Relaxed surfaces of Sc6Ta4Ti6C15 (Im-3m)

Miller indices refer to the conventional cell with roughly a = 8.9 Å. A slab's termination, or an adsorbate's site, needn't be the most stable one. Unless it was free, the lattice is the bulk crystal's, which may come from another functional.

A (100) slab (45 C, 18 Sc, 12 Ta and 18 Ti atoms, net moment 2.8 μB), relaxed in r2SCAN with the first 31 atoms held:
93
Lattice="8.9302 0 0 0 8.9302 0 0 0 26.1568" pbc="T T F"
Sc 4.465 4.465 11.915
C 2.272 0 12.048
Ti 4.465 0 12.009
C 6.658 0 12.048
Ta 2.233 2.233 12.009
C 4.465 2.193 11.97
Ta 6.698 2.233 12.009
C 0 2.272 12.048
Ti 0 4.465 12.009
C 2.193 4.465 11.97
C 6.737 4.465 11.97
C 0 6.658 12.048
Ta 2.233 6.698 12.009
C 4.465 6.737 11.97
Ta 6.698 6.698 12.009
Sc 0 0 12.103
C 0 0 14.242
Ti 2.233 0 14.242
C 4.465 0 14.242
Ti 6.698 0 14.242
Sc 4.465 2.139 14.242
Ti 0 2.233 14.242
C 2.193 2.193 14.242
C 6.737 2.193 14.242
C 0 4.465 14.242
Sc 2.139 4.465 14.242
Sc 6.792 4.465 14.242
Ti 0 6.698 14.242
C 2.193 6.737 14.242
C 6.737 6.737 14.242
Sc 4.465 6.792 14.242
Sc 0 0 7.176
C 2.268 0 7.479
C 6.663 0 7.479
C 0 2.268 7.479
Sc 4.465 4.465 7.498
C 0 6.663 7.479
C 4.465 2.176 7.553
C 2.176 4.465 7.553
C 6.754 4.465 7.553
C 4.465 6.754 7.553
Ti 4.465 0 7.687
Ta 2.234 2.234 7.69
Ta 6.696 2.234 7.69
Ti 0 4.465 7.687
Ta 2.234 6.696 7.69
Ta 6.696 6.696 7.69
C 2.267 2.267 9.739
C 6.663 2.267 9.739
C 2.267 6.663 9.739
C 6.663 6.663 9.739
Sc 2.307 0 9.802
C 4.465 0 9.77
Sc 6.623 0 9.802
Sc 0 2.307 9.802
Ti 4.465 2.259 9.791
C 0 4.465 9.77
Ti 2.259 4.465 9.791
C 4.465 4.465 9.758
Ti 6.672 4.465 9.791
Sc 0 6.623 9.802
Ti 4.465 6.672 9.791
Sc 0 0 16.404
C 2.261 0 16.465
Ti 4.465 0 16.475
C 6.669 0 16.465
Ta 2.212 2.212 16.462
C 4.465 2.193 16.506
Ta 6.718 2.212 16.462
C 0 2.261 16.465
Ti 0 4.465 16.475
C 2.193 4.465 16.506
Sc 4.465 4.465 16.508
C 6.737 4.465 16.506
C 0 6.669 16.465
Ta 2.212 6.718 16.462
C 4.465 6.737 16.506
Ta 6.718 6.718 16.462
C 4.465 0 18.646
Ti 4.465 2.282 18.577
C 0 4.465 18.646
Ti 2.282 4.465 18.577
Ti 6.648 4.465 18.577
Ti 4.465 6.648 18.577
Sc 2.372 0 18.746
Sc 6.558 0 18.746
C 2.305 2.305 18.675
C 6.625 2.305 18.675
Sc 0 2.372 18.746
C 4.465 4.465 18.701
Sc 0 6.558 18.746
C 2.305 6.625 18.675
C 6.625 6.625 18.675
